Relaxed structures from a DFT study of an adlayer of atomic Cl on Pt(111)

They can include metastable forms and reference structures, such as a clean host or a free molecule. Learned potentials proposed many of the starting structures, and made any amorphous part.

A slab (Cl8Pt76), relaxed in rev-vdW-DF2 with the first 38 atoms held:
84
Lattice="12.1874 0 0 -6.0937 10.5546 0 0 0 22.5" pbc="T T F"
Pt 0 0 6
Pt 4.811 0.555 6
Pt 9.622 1.111 6
Pt 2.245 1.667 6
Pt 7.056 2.222 6
Pt -0.321 2.777 6
Pt 4.49 3.333 6
Pt 9.301 3.889 6
Pt 1.924 4.444 6
Pt 6.735 5 6
Pt -0.641 5.555 6
Pt 4.169 6.111 6
Pt -3.207 6.666 6
Pt 1.604 7.222 6
Pt 6.414 7.777 6
Pt -0.962 8.333 6
Pt 3.849 8.888 6
Pt -3.528 9.444 6
Pt 1.283 9.999 6
Pt 3.207 0.37 8.283
Pt 8.018 0.926 8.283
Pt 0.641 1.481 8.283
Pt 5.452 2.037 8.283
Pt 10.263 2.592 8.283
Pt 2.886 3.148 8.283
Pt 7.697 3.703 8.283
Pt 0.321 4.259 8.283
Pt 5.132 4.814 8.283
Pt -2.245 5.37 8.283
Pt 2.566 5.925 8.283
Pt 7.377 6.481 8.283
Pt 0 7.036 8.283
Pt 4.811 7.592 8.283
Pt -2.566 8.147 8.283
Pt 2.245 8.703 8.283
Pt -5.132 9.258 8.283
Pt -0.321 9.814 8.283
Pt 4.49 10.369 8.283
Pt 1.63 0.179 10.54
Pt 6.399 0.731 10.495
Pt 8.665 2.399 10.507
Pt 1.298 2.946 10.536
Pt 6.077 3.536 10.503
Pt -1.288 4.065 10.514
Pt 3.506 4.646 10.549
Pt 0.961 5.752 10.52
Pt -4.154 7.938 10.546
Pt 0.642 8.522 10.51
Pt 5.442 9.072 10.539
Pt 11.255 1.29 10.607
Pt 3.857 1.862 10.558
Pt 8.331 5.163 10.616
Pt 5.774 6.322 10.551
Pt -1.608 6.83 10.58
Pt 3.199 7.412 10.628
Pt -1.93 9.586 10.612
Pt 2.921 10.211 10.591
Pt 12.143 0.047 12.825
Pt 7.007 2.216 12.753
Pt -0.334 2.737 12.783
Pt 4.479 3.259 12.805
Pt 9.259 3.884 12.846
Pt 1.998 4.472 12.778
Pt 6.775 4.984 12.823
Pt -0.697 5.606 12.758
Pt 6.389 7.726 12.782
Pt -3.438 9.45 12.837
Pt 1.245 10.057 12.79
Pt 4.847 0.569 12.851
Pt 9.532 1.1 12.889
Pt 2.265 1.647 12.866
Pt 4.123 6.189 12.859
Pt -3.201 6.676 12.923
Pt 1.616 7.287 12.851
Pt -0.942 8.408 12.905
Pt 3.817 8.949 12.936
Cl 0.306 4.286 14.604
Cl -5.129 9.268 14.609
Cl 5.129 4.862 14.682
Cl 9.39 2.485 14.867
Cl 0.323 7.831 14.866
Cl 2.497 1.699 15.167
Cl -3.199 6.517 15.214
Cl 3.779 8.913 15.233

A slab (Cl8Pt76), relaxed in rev-vdW-DF2 with the first 38 atoms held:
84
Lattice="12.1874 0 0 -6.0937 10.5546 0 0 0 22.5" pbc="T T F"
Pt 0 0 6
Pt 4.811 0.555 6
Pt 9.622 1.111 6
Pt 2.245 1.667 6
Pt 7.056 2.222 6
Pt -0.321 2.777 6
Pt 4.49 3.333 6
Pt 9.301 3.889 6
Pt 1.924 4.444 6
Pt 6.735 5 6
Pt -0.641 5.555 6
Pt 4.169 6.111 6
Pt -3.207 6.666 6
Pt 1.604 7.222 6
Pt 6.414 7.777 6
Pt -0.962 8.333 6
Pt 3.849 8.888 6
Pt -3.528 9.444 6
Pt 1.283 9.999 6
Pt 3.207 0.37 8.283
Pt 8.018 0.926 8.283
Pt 0.641 1.481 8.283
Pt 5.452 2.037 8.283
Pt 10.263 2.592 8.283
Pt 2.886 3.148 8.283
Pt 7.697 3.703 8.283
Pt 0.321 4.259 8.283
Pt 5.132 4.814 8.283
Pt -2.245 5.37 8.283
Pt 2.566 5.925 8.283
Pt 7.377 6.481 8.283
Pt 0 7.036 8.283
Pt 4.811 7.592 8.283
Pt -2.566 8.147 8.283
Pt 2.245 8.703 8.283
Pt -5.132 9.258 8.283
Pt -0.321 9.814 8.283
Pt 4.49 10.369 8.283
Pt 6.432 0.747 10.513
Pt 11.232 1.27 10.5
Pt -1.283 4.045 10.539
Pt 3.53 4.612 10.538
Pt 8.325 5.168 10.509
Pt 5.763 6.285 10.517
Pt -1.6 6.862 10.505
Pt 3.186 7.421 10.544
Pt -4.191 7.962 10.509
Pt -1.922 9.624 10.508
Pt 2.88 10.153 10.543
Pt 1.61 0.161 10.551
Pt 3.827 1.866 10.559
Pt 8.657 2.432 10.569
Pt 1.291 2.989 10.553
Pt 0.93 5.755 10.553
Pt 5.458 9.057 10.635
Pt 6.101 3.514 10.656
Pt 0.635 8.523 10.705
Pt 4.796 0.555 12.742
Pt 9.623 1.074 12.744
Pt 4.141 6.112 12.727
Pt -3.245 6.663 12.676
Pt 2.289 1.659 12.819
Pt -0.395 2.785 12.774
Pt 1.862 4.393 12.829
Pt -0.67 5.562 12.801
Pt -3.579 9.475 12.821
Pt 6.032 10.479 12.843
Pt 6.979 2.243 12.89
Pt 4.434 3.336 12.945
Pt 9.235 3.816 12.855
Pt 6.671 4.958 12.877
Pt 1.528 7.242 12.924
Pt 6.352 7.776 12.871
Pt -0.993 8.357 12.894
Pt 3.772 8.872 12.93
Pt 1.221 9.987 12.913
Cl 0.564 1.44 14.679
Cl 7.434 0.884 14.832
Cl -1.996 4.905 14.797
Cl 2.055 5.831 14.79
Cl 6.733 6.394 14.818
Cl -2.371 8.755 14.839
Cl 4.383 3.19 15.233
Cl 3.889 8.927 15.222

A slab (Cl8Pt76), relaxed in rev-vdW-DF2 with the first 38 atoms held:
84
Lattice="12.1874 0 0 -6.0937 10.5546 0 0 0 22.5" pbc="T T F"
Pt 0 0 6
Pt 4.811 0.555 6
Pt 9.622 1.111 6
Pt 2.245 1.667 6
Pt 7.056 2.222 6
Pt -0.321 2.777 6
Pt 4.49 3.333 6
Pt 9.301 3.889 6
Pt 1.924 4.444 6
Pt 6.735 5 6
Pt -0.641 5.555 6
Pt 4.169 6.111 6
Pt -3.207 6.666 6
Pt 1.604 7.222 6
Pt 6.414 7.777 6
Pt -0.962 8.333 6
Pt 3.849 8.888 6
Pt -3.528 9.444 6
Pt 1.283 9.999 6
Pt 3.207 0.37 8.283
Pt 8.018 0.926 8.283
Pt 0.641 1.481 8.283
Pt 5.452 2.037 8.283
Pt 10.263 2.592 8.283
Pt 2.886 3.148 8.283
Pt 7.697 3.703 8.283
Pt 0.321 4.259 8.283
Pt 5.132 4.814 8.283
Pt -2.245 5.37 8.283
Pt 2.566 5.925 8.283
Pt 7.377 6.481 8.283
Pt 0 7.036 8.283
Pt 4.811 7.592 8.283
Pt -2.566 8.147 8.283
Pt 2.245 8.703 8.283
Pt -5.132 9.258 8.283
Pt -0.321 9.814 8.283
Pt 4.49 10.369 8.283
Pt 1.593 0.153 10.549
Pt 3.859 1.847 10.536
Pt 8.667 2.429 10.544
Pt 6.075 3.49 10.516
Pt -1.275 4.067 10.52
Pt 8.345 5.185 10.51
Pt 0.981 5.748 10.539
Pt 5.771 6.3 10.511
Pt 3.213 7.399 10.518
Pt 0.623 8.508 10.543
Pt -1.941 9.598 10.548
Pt 2.879 10.195 10.497
Pt 6.403 0.702 10.593
Pt 11.247 1.31 10.57
Pt 1.303 2.94 10.55
Pt 3.52 4.629 10.633
Pt -1.607 6.839 10.563
Pt 5.448 9.08 10.574
Pt -4.175 7.948 10.672
Pt 6.725 4.924 12.724
Pt 3.897 8.912 12.746
Pt 4.865 0.545 12.826
Pt 9.581 1.095 12.804
Pt 2.205 1.694 12.777
Pt 7.066 2.21 12.842
Pt -0.384 2.7 12.82
Pt -0.685 5.579 12.759
Pt 1.592 7.151 12.783
Pt 1.261 10.05 12.832
Pt 4.533 3.283 12.908
Pt 9.253 3.802 12.856
Pt 1.995 4.43 12.854
Pt 4.189 6.047 12.857
Pt -3.263 6.606 12.907
Pt 6.43 7.715 12.909
Pt -0.977 8.309 12.875
Pt -3.569 9.346 12.875
Pt 6.079 10.528 12.903
Cl 3.173 0.331 14.626
Cl 2.288 8.739 14.635
Cl 0.386 4.157 14.667
Cl 9.069 5.182 14.861
Cl 5.298 6.902 14.859
Cl 11.957 0.11 15.189
Cl 4.666 3.323 15.206
Cl -0.979 8.163 15.177

A slab (Cl8Pt76), relaxed in rev-vdW-DF2 with the first 38 atoms held:
84
Lattice="12.1874 0 0 -6.0937 10.5546 0 0 0 22.5" pbc="T T F"
Pt 0 0 6
Pt 4.811 0.555 6
Pt 9.622 1.111 6
Pt 2.245 1.667 6
Pt 7.056 2.222 6
Pt -0.321 2.777 6
Pt 4.49 3.333 6
Pt 9.301 3.889 6
Pt 1.924 4.444 6
Pt 6.735 5 6
Pt -0.641 5.555 6
Pt 4.169 6.111 6
Pt -3.207 6.666 6
Pt 1.604 7.222 6
Pt 6.414 7.777 6
Pt -0.962 8.333 6
Pt 3.849 8.888 6
Pt -3.528 9.444 6
Pt 1.283 9.999 6
Pt 3.207 0.37 8.283
Pt 8.018 0.926 8.283
Pt 0.641 1.481 8.283
Pt 5.452 2.037 8.283
Pt 10.263 2.592 8.283
Pt 2.886 3.148 8.283
Pt 7.697 3.703 8.283
Pt 0.321 4.259 8.283
Pt 5.132 4.814 8.283
Pt -2.245 5.37 8.283
Pt 2.566 5.925 8.283
Pt 7.377 6.481 8.283
Pt 0 7.036 8.283
Pt 4.811 7.592 8.283
Pt -2.566 8.147 8.283
Pt 2.245 8.703 8.283
Pt -5.132 9.258 8.283
Pt -0.321 9.814 8.283
Pt 4.49 10.369 8.283
Pt 1.61 0.18 10.524
Pt 6.404 0.705 10.524
Pt 11.225 1.301 10.506
Pt 3.846 1.871 10.549
Pt 8.656 2.44 10.546
Pt 6.097 3.478 10.548
Pt 3.512 4.617 10.505
Pt 0.945 5.742 10.514
Pt 5.768 6.31 10.505
Pt -1.637 6.857 10.54
Pt 3.184 7.411 10.507
Pt -1.942 9.59 10.54
Pt 2.878 10.146 10.548
Pt 1.289 2.975 10.617
Pt -1.282 4.042 10.551
Pt 8.302 5.195 10.557
Pt 5.458 9.094 10.55
Pt -4.192 7.955 10.708
Pt 0.64 8.508 10.655
Pt 4.81 0.514 12.749
Pt 9.574 1.1 12.729
Pt -0.705 5.553 12.733
Pt 4.099 6.107 12.674
Pt 2.159 1.713 12.812
Pt 6.976 2.205 12.821
Pt 4.409 3.279 12.833
Pt 6.672 4.996 12.8
Pt 3.754 8.918 12.846
Pt 6.018 10.551 12.802
Pt -0.459 2.811 12.896
Pt 9.193 3.824 12.866
Pt 1.816 4.407 12.872
Pt -3.305 6.654 12.936
Pt 1.519 7.219 12.88
Pt 6.358 7.785 12.909
Pt -1.056 8.285 12.926
Pt -3.611 9.394 12.891
Pt 1.206 9.928 12.902
Cl 3.024 0.377 14.687
Cl 7.451 0.848 14.82
Cl 5.346 4.344 14.804
Cl -2.851 5.219 14.839
Cl 1.866 5.804 14.832
Cl 4.943 8.095 14.84
Cl -0.355 1.41 14.864
Cl -0.967 8.263 15.224

A slab (Cl10Pt76), relaxed in rev-vdW-DF2 with the first 38 atoms held:
86
Lattice="12.1874 0 0 -6.0937 10.5546 0 0 0 22.5" pbc="T T F"
Pt 0 0 6
Pt 4.811 0.555 6
Pt 9.622 1.111 6
Pt 2.245 1.667 6
Pt 7.056 2.222 6
Pt -0.321 2.777 6
Pt 4.49 3.333 6
Pt 9.301 3.889 6
Pt 1.924 4.444 6
Pt 6.735 5 6
Pt -0.641 5.555 6
Pt 4.169 6.111 6
Pt -3.207 6.666 6
Pt 1.604 7.222 6
Pt 6.414 7.777 6
Pt -0.962 8.333 6
Pt 3.849 8.888 6
Pt -3.528 9.444 6
Pt 1.283 9.999 6
Pt 3.207 0.37 8.283
Pt 8.018 0.926 8.283
Pt 0.641 1.481 8.283
Pt 5.452 2.037 8.283
Pt 10.263 2.592 8.283
Pt 2.886 3.148 8.283
Pt 7.697 3.703 8.283
Pt 0.321 4.259 8.283
Pt 5.132 4.814 8.283
Pt -2.245 5.37 8.283
Pt 2.566 5.925 8.283
Pt 7.377 6.481 8.283
Pt 0 7.036 8.283
Pt 4.811 7.592 8.283
Pt -2.566 8.147 8.283
Pt 2.245 8.703 8.283
Pt -5.132 9.258 8.283
Pt -0.321 9.814 8.283
Pt 4.49 10.369 8.283
Pt 6.391 0.745 10.521
Pt 3.836 1.829 10.541
Pt 8.66 2.43 10.515
Pt 1.285 2.944 10.541
Pt -1.26 4.061 10.518
Pt 3.529 4.643 10.527
Pt 8.314 5.186 10.517
Pt -1.583 6.861 10.51
Pt 0.654 8.535 10.532
Pt 5.475 9.065 10.507
Pt 2.901 10.184 10.501
Pt 1.606 0.177 10.649
Pt 11.232 1.287 10.56
Pt 6.072 3.498 10.604
Pt 0.974 5.73 10.593
Pt 5.754 6.265 10.587
Pt 3.195 7.42 10.618
Pt -4.141 7.947 10.556
Pt -1.929 9.616 10.64
Pt 9.706 1.125 12.745
Pt 9.289 3.842 12.74
Pt 1.296 9.996 12.735
Pt 7.024 2.279 12.808
Pt 4.527 3.359 12.805
Pt 1.904 4.505 12.808
Pt -0.583 5.562 12.766
Pt -3.226 6.7 12.781
Pt 6.434 7.75 12.782
Pt 3.887 8.866 12.832
Pt 4.818 0.57 12.897
Pt 2.229 1.581 12.852
Pt -0.286 2.753 12.861
Pt 6.738 5.027 12.915
Pt 4.179 6.132 12.922
Pt 1.65 7.279 12.897
Pt -0.952 8.384 12.858
Pt -6.026 10.492 12.894
Pt -3.508 9.398 12.981
Cl 8.143 1.067 14.63
Cl 2.867 3.155 14.612
Cl -2.187 5.422 14.604
Cl 4.961 9.691 14.835
Cl 0.341 7.809 14.862
Cl 4.946 0.67 15.19
Cl -0.384 2.695 15.164
Cl 6.857 4.707 15.183
Cl 3.875 6.298 15.196
Cl -3.766 8.953 15.212

A slab (Cl10Pt76), relaxed in rev-vdW-DF2 with the first 38 atoms held:
86
Lattice="12.1874 0 0 -6.0937 10.5546 0 0 0 22.5" pbc="T T F"
Pt 0 0 6
Pt 4.811 0.555 6
Pt 9.622 1.111 6
Pt 2.245 1.667 6
Pt 7.056 2.222 6
Pt -0.321 2.777 6
Pt 4.49 3.333 6
Pt 9.301 3.889 6
Pt 1.924 4.444 6
Pt 6.735 5 6
Pt -0.641 5.555 6
Pt 4.169 6.111 6
Pt -3.207 6.666 6
Pt 1.604 7.222 6
Pt 6.414 7.777 6
Pt -0.962 8.333 6
Pt 3.849 8.888 6
Pt -3.528 9.444 6
Pt 1.283 9.999 6
Pt 3.207 0.37 8.283
Pt 8.018 0.926 8.283
Pt 0.641 1.481 8.283
Pt 5.452 2.037 8.283
Pt 10.263 2.592 8.283
Pt 2.886 3.148 8.283
Pt 7.697 3.703 8.283
Pt 0.321 4.259 8.283
Pt 5.132 4.814 8.283
Pt -2.245 5.37 8.283
Pt 2.566 5.925 8.283
Pt 7.377 6.481 8.283
Pt 0 7.036 8.283
Pt 4.811 7.592 8.283
Pt -2.566 8.147 8.283
Pt 2.245 8.703 8.283
Pt -5.132 9.258 8.283
Pt -0.321 9.814 8.283
Pt 4.49 10.369 8.283
Pt 11.215 1.295 10.536
Pt 3.836 1.822 10.501
Pt 1.26 2.946 10.516
Pt 6.067 3.509 10.54
Pt 3.537 4.659 10.509
Pt 8.311 5.17 10.522
Pt 0.98 5.741 10.514
Pt -1.612 6.836 10.496
Pt 0.661 8.547 10.523
Pt 5.466 9.046 10.533
Pt -1.921 9.605 10.523
Pt 2.877 10.199 10.539
Pt 1.587 0.167 10.595
Pt 6.408 0.767 10.635
Pt 8.661 2.414 10.623
Pt -1.285 4.076 10.555
Pt 5.781 6.298 10.641
Pt 3.212 7.432 10.616
Pt -4.151 7.955 10.633
Pt 4.466 3.306 12.729
Pt 1.882 4.477 12.734
Pt -0.643 5.491 12.745
Pt -0.971 8.318 12.727
Pt 9.549 1.173 12.835
Pt 2.197 1.596 12.774
Pt -3.245 6.639 12.836
Pt 1.663 7.237 12.814
Pt 3.844 8.844 12.82
Pt -6.042 10.523 12.806
Pt 4.812 0.499 12.853
Pt 6.965 2.18 12.93
Pt -0.361 2.751 12.854
Pt 9.235 3.868 12.857
Pt 6.652 4.977 12.876
Pt 4.16 6.091 12.933
Pt -3.511 9.354 12.907
Pt 1.282 9.993 12.898
Pt 6.419 7.744 12.95
Cl 2.858 3.033 14.617
Cl 4.485 10.364 14.614
Cl 0.14 6.879 14.661
Cl -2.859 5.35 14.816
Cl 6.661 3.456 14.904
Cl -2.41 10.205 14.872
Cl -0.388 2.844 15.161
Cl 3.855 6.104 15.203
Cl 6.714 7.915 15.222
Cl 1.239 10.041 15.199

A slab (Cl10Pt76), relaxed in rev-vdW-DF2 with the first 38 atoms held:
86
Lattice="12.1874 0 0 -6.0937 10.5546 0 0 0 22.5" pbc="T T F"
Pt 0 0 6
Pt 4.811 0.555 6
Pt 9.622 1.111 6
Pt 2.245 1.667 6
Pt 7.056 2.222 6
Pt -0.321 2.777 6
Pt 4.49 3.333 6
Pt 9.301 3.889 6
Pt 1.924 4.444 6
Pt 6.735 5 6
Pt -0.641 5.555 6
Pt 4.169 6.111 6
Pt -3.207 6.666 6
Pt 1.604 7.222 6
Pt 6.414 7.777 6
Pt -0.962 8.333 6
Pt 3.849 8.888 6
Pt -3.528 9.444 6
Pt 1.283 9.999 6
Pt 3.207 0.37 8.283
Pt 8.018 0.926 8.283
Pt 0.641 1.481 8.283
Pt 5.452 2.037 8.283
Pt 10.263 2.592 8.283
Pt 2.886 3.148 8.283
Pt 7.697 3.703 8.283
Pt 0.321 4.259 8.283
Pt 5.132 4.814 8.283
Pt -2.245 5.37 8.283
Pt 2.566 5.925 8.283
Pt 7.377 6.481 8.283
Pt 0 7.036 8.283
Pt 4.811 7.592 8.283
Pt -2.566 8.147 8.283
Pt 2.245 8.703 8.283
Pt -5.132 9.258 8.283
Pt -0.321 9.814 8.283
Pt 4.49 10.369 8.283
Pt 6.433 0.733 10.517
Pt 11.246 1.32 10.525
Pt 3.813 1.861 10.523
Pt 6.103 3.525 10.509
Pt 8.352 5.183 10.502
Pt 0.964 5.734 10.534
Pt -1.584 6.854 10.516
Pt 3.227 7.42 10.541
Pt -4.187 7.98 10.523
Pt 5.467 9.066 10.535
Pt -1.926 9.653 10.517
Pt 2.884 10.182 10.525
Pt 1.591 0.188 10.629
Pt 8.675 2.399 10.592
Pt -1.287 4.082 10.63
Pt 3.531 4.616 10.551
Pt 5.774 6.274 10.617
Pt 0.633 8.505 10.597
Pt 1.272 2.98 10.659
Pt 4.801 0.554 12.727
Pt -3.192 6.712 12.706
Pt 0.055 0.032 12.821
Pt 9.606 1.181 12.8
Pt 7.12 2.253 12.773
Pt 4.475 3.406 12.781
Pt 6.785 5.062 12.846
Pt 4.267 6.126 12.842
Pt 1.583 7.276 12.807
Pt -0.934 8.387 12.834
Pt 3.832 8.833 12.772
Pt 9.36 3.978 12.882
Pt 1.891 4.415 12.852
Pt -0.628 5.627 12.896
Pt 6.457 7.817 12.897
Pt -3.537 9.512 12.857
Pt 1.301 10.031 12.865
Pt 2.253 1.702 12.953
Pt -0.345 2.806 12.956
Cl 5.536 2.167 14.62
Cl 4.477 10.336 14.591
Cl 2.687 5.89 14.667
Cl -2.355 8.746 14.781
Cl 8.08 4.535 14.851
Cl 2.414 1.574 15.231
Cl -0.697 2.726 15.219
Cl -0.603 5.97 15.17
Cl 6.429 7.727 15.195
Cl 1.242 9.88 15.165

A slab (Cl10Pt76), relaxed in rev-vdW-DF2 with the first 38 atoms held:
86
Lattice="12.1874 0 0 -6.0937 10.5546 0 0 0 22.5" pbc="T T F"
Pt 0 0 6
Pt 4.811 0.555 6
Pt 9.622 1.111 6
Pt 2.245 1.667 6
Pt 7.056 2.222 6
Pt -0.321 2.777 6
Pt 4.49 3.333 6
Pt 9.301 3.889 6
Pt 1.924 4.444 6
Pt 6.735 5 6
Pt -0.641 5.555 6
Pt 4.169 6.111 6
Pt -3.207 6.666 6
Pt 1.604 7.222 6
Pt 6.414 7.777 6
Pt -0.962 8.333 6
Pt 3.849 8.888 6
Pt -3.528 9.444 6
Pt 1.283 9.999 6
Pt 3.207 0.37 8.283
Pt 8.018 0.926 8.283
Pt 0.641 1.481 8.283
Pt 5.452 2.037 8.283
Pt 10.263 2.592 8.283
Pt 2.886 3.148 8.283
Pt 7.697 3.703 8.283
Pt 0.321 4.259 8.283
Pt 5.132 4.814 8.283
Pt -2.245 5.37 8.283
Pt 2.566 5.925 8.283
Pt 7.377 6.481 8.283
Pt 0 7.036 8.283
Pt 4.811 7.592 8.283
Pt -2.566 8.147 8.283
Pt 2.245 8.703 8.283
Pt -5.132 9.258 8.283
Pt -0.321 9.814 8.283
Pt 4.49 10.369 8.283
Pt 11.224 1.295 10.526
Pt 3.846 1.836 10.51
Pt 8.659 2.379 10.544
Pt 1.27 2.946 10.518
Pt 6.082 3.518 10.546
Pt 3.553 4.657 10.52
Pt 8.327 5.185 10.531
Pt 0.984 5.738 10.517
Pt -1.615 6.832 10.513
Pt 0.663 8.532 10.523
Pt 5.465 9.042 10.529
Pt -1.93 9.618 10.507
Pt 2.875 10.174 10.536
Pt 1.593 0.172 10.597
Pt 6.402 0.759 10.635
Pt -1.271 4.088 10.56
Pt 3.219 7.418 10.63
Pt -4.153 7.96 10.637
Pt 5.798 6.294 10.666
Pt 1.908 4.46 12.724
Pt -0.945 8.295 12.709
Pt 9.564 1.165 12.785
Pt 2.226 1.59 12.78
Pt -0.331 2.743 12.849
Pt 4.53 3.308 12.761
Pt 9.318 3.877 12.77
Pt -0.634 5.489 12.816
Pt 1.659 7.203 12.846
Pt 3.845 8.823 12.826
Pt -6.03 10.528 12.798
Pt 4.836 0.483 12.852
Pt 7.011 2.158 12.883
Pt 6.721 5.007 12.883
Pt 4.188 6.076 12.95
Pt -3.172 6.596 12.9
Pt -3.487 9.331 12.894
Pt 1.292 9.957 12.898
Pt 6.44 7.763 12.956
Cl 2.918 3.004 14.621
Cl 4.462 10.389 14.587
Cl 0.341 6.62 14.749
Cl 7.193 3.57 14.805
Cl -2.369 10.171 14.852
Cl -0.468 2.905 15.146
Cl 3.964 6.022 15.224
Cl -2.91 6.279 15.162
Cl 6.562 8.109 15.218
Cl 1.234 10.006 15.198

A slab (Cl12Pt76), relaxed in rev-vdW-DF2 with the first 38 atoms held:
88
Lattice="12.1874 0 0 -6.0937 10.5546 0 0 0 22.5" pbc="T T F"
Pt 0 0 6
Pt 4.811 0.555 6
Pt 9.622 1.111 6
Pt 2.245 1.667 6
Pt 7.056 2.222 6
Pt -0.321 2.777 6
Pt 4.49 3.333 6
Pt 9.301 3.889 6
Pt 1.924 4.444 6
Pt 6.735 5 6
Pt -0.641 5.555 6
Pt 4.169 6.111 6
Pt -3.207 6.666 6
Pt 1.604 7.222 6
Pt 6.414 7.777 6
Pt -0.962 8.333 6
Pt 3.849 8.888 6
Pt -3.528 9.444 6
Pt 1.283 9.999 6
Pt 3.207 0.37 8.283
Pt 8.018 0.926 8.283
Pt 0.641 1.481 8.283
Pt 5.452 2.037 8.283
Pt 10.263 2.592 8.283
Pt 2.886 3.148 8.283
Pt 7.697 3.703 8.283
Pt 0.321 4.259 8.283
Pt 5.132 4.814 8.283
Pt -2.245 5.37 8.283
Pt 2.566 5.925 8.283
Pt 7.377 6.481 8.283
Pt 0 7.036 8.283
Pt 4.811 7.592 8.283
Pt -2.566 8.147 8.283
Pt 2.245 8.703 8.283
Pt -5.132 9.258 8.283
Pt -0.321 9.814 8.283
Pt 4.49 10.369 8.283
Pt 1.611 0.148 10.55
Pt 3.897 1.889 10.526
Pt 1.295 2.903 10.525
Pt -1.26 4.031 10.509
Pt 3.476 4.649 10.523
Pt 8.356 5.166 10.488
Pt 0.934 5.755 10.547
Pt 5.729 6.299 10.511
Pt -1.594 6.873 10.486
Pt -4.19 7.956 10.487
Pt -1.897 9.667 10.508
Pt 6.451 0.763 10.629
Pt 11.233 1.256 10.631
Pt 8.689 2.392 10.619
Pt 6.123 3.542 10.553
Pt 3.174 7.425 10.628
Pt 0.646 8.55 10.618
Pt 5.429 9.056 10.617
Pt 2.893 10.186 10.693
Pt -0.633 5.551 12.743
Pt -3.202 6.667 12.65
Pt 4.888 0.637 12.836
Pt 2.308 1.644 12.788
Pt -0.287 2.67 12.837
Pt 4.476 3.398 12.788
Pt 9.322 3.816 12.799
Pt 1.876 4.402 12.784
Pt 6.732 4.999 12.751
Pt 4.06 6.141 12.836
Pt 6.349 7.798 12.799
Pt -0.909 8.384 12.798
Pt -3.519 9.447 12.751
Pt 7.075 2.273 12.939
Pt 1.549 7.211 12.941
Pt -6.05 10.512 12.942
Pt 9.659 1.08 13.011
Pt 3.81 8.874 13.01
Pt 1.291 10.041 13.009
Cl -2.073 5.026 14.707
Cl 6.981 6.498 14.712
Cl -2.344 8.477 14.719
Cl 3.64 1.211 14.819
Cl 0.832 3.463 14.817
Cl 4.185 4.759 14.812
Cl 9.88 1.421 15.247
Cl 6.92 2.814 15.158
Cl 1.162 6.803 15.161
Cl 3.997 8.51 15.246
Cl 0.893 10.062 15.247
Cl -5.503 10.368 15.161

A slab (Cl12Pt76), relaxed in rev-vdW-DF2 with the first 38 atoms held:
88
Lattice="12.1874 0 0 -6.0937 10.5546 0 0 0 22.5" pbc="T T F"
Pt 0 0 6
Pt 4.811 0.555 6
Pt 9.622 1.111 6
Pt 2.245 1.667 6
Pt 7.056 2.222 6
Pt -0.321 2.777 6
Pt 4.49 3.333 6
Pt 9.301 3.889 6
Pt 1.924 4.444 6
Pt 6.735 5 6
Pt -0.641 5.555 6
Pt 4.169 6.111 6
Pt -3.207 6.666 6
Pt 1.604 7.222 6
Pt 6.414 7.777 6
Pt -0.962 8.333 6
Pt 3.849 8.888 6
Pt -3.528 9.444 6
Pt 1.283 9.999 6
Pt 3.207 0.37 8.283
Pt 8.018 0.926 8.283
Pt 0.641 1.481 8.283
Pt 5.452 2.037 8.283
Pt 10.263 2.592 8.283
Pt 2.886 3.148 8.283
Pt 7.697 3.703 8.283
Pt 0.321 4.259 8.283
Pt 5.132 4.814 8.283
Pt -2.245 5.37 8.283
Pt 2.566 5.925 8.283
Pt 7.377 6.481 8.283
Pt 0 7.036 8.283
Pt 4.811 7.592 8.283
Pt -2.566 8.147 8.283
Pt 2.245 8.703 8.283
Pt -5.132 9.258 8.283
Pt -0.321 9.814 8.283
Pt 4.49 10.369 8.283
Pt 1.621 0.196 10.5
Pt 1.284 2.96 10.476
Pt 6.133 3.509 10.545
Pt -1.279 4.055 10.5
Pt 3.51 4.634 10.501
Pt 8.361 5.175 10.497
Pt 5.755 6.281 10.497
Pt -1.61 6.891 10.541
Pt -4.169 7.986 10.495
Pt 5.427 9.042 10.541
Pt 11.221 1.242 10.565
Pt 3.899 1.869 10.568
Pt 8.682 2.38 10.609
Pt 0.926 5.771 10.563
Pt 3.176 7.404 10.609
Pt -1.903 9.659 10.608
Pt 6.445 0.742 10.676
Pt 0.636 8.54 10.677
Pt 2.879 10.163 10.677
Pt -0.308 2.736 12.748
Pt 6.759 4.934 12.716
Pt -3.157 6.717 12.711
Pt 6.354 7.791 12.713
Pt 0.018 0.007 12.806
Pt 2.273 1.696 12.753
Pt 4.474 3.337 12.804
Pt 9.333 3.815 12.802
Pt 1.88 4.453 12.752
Pt -0.637 5.54 12.801
Pt 4.091 6.122 12.803
Pt -3.474 9.505 12.8
Pt 4.831 0.604 12.965
Pt 9.662 1.07 12.965
Pt 7.085 2.209 12.956
Pt 1.552 7.213 12.968
Pt -0.964 8.359 12.958
Pt 3.833 8.87 12.956
Pt 1.288 9.998 13.043
Cl 7.377 6.475 14.573
Cl 1.296 2.964 14.743
Cl 4.395 4.739 14.771
Cl -1.811 4.765 14.775
Cl -4.813 9.934 14.78
Cl 4.356 0.969 15.173
Cl 10.226 1.306 15.17
Cl 7.191 2.829 15.156
Cl 1.485 6.611 15.174
Cl -1.547 8.138 15.161
Cl 4.322 8.468 15.156
Cl 1.292 9.997 15.304
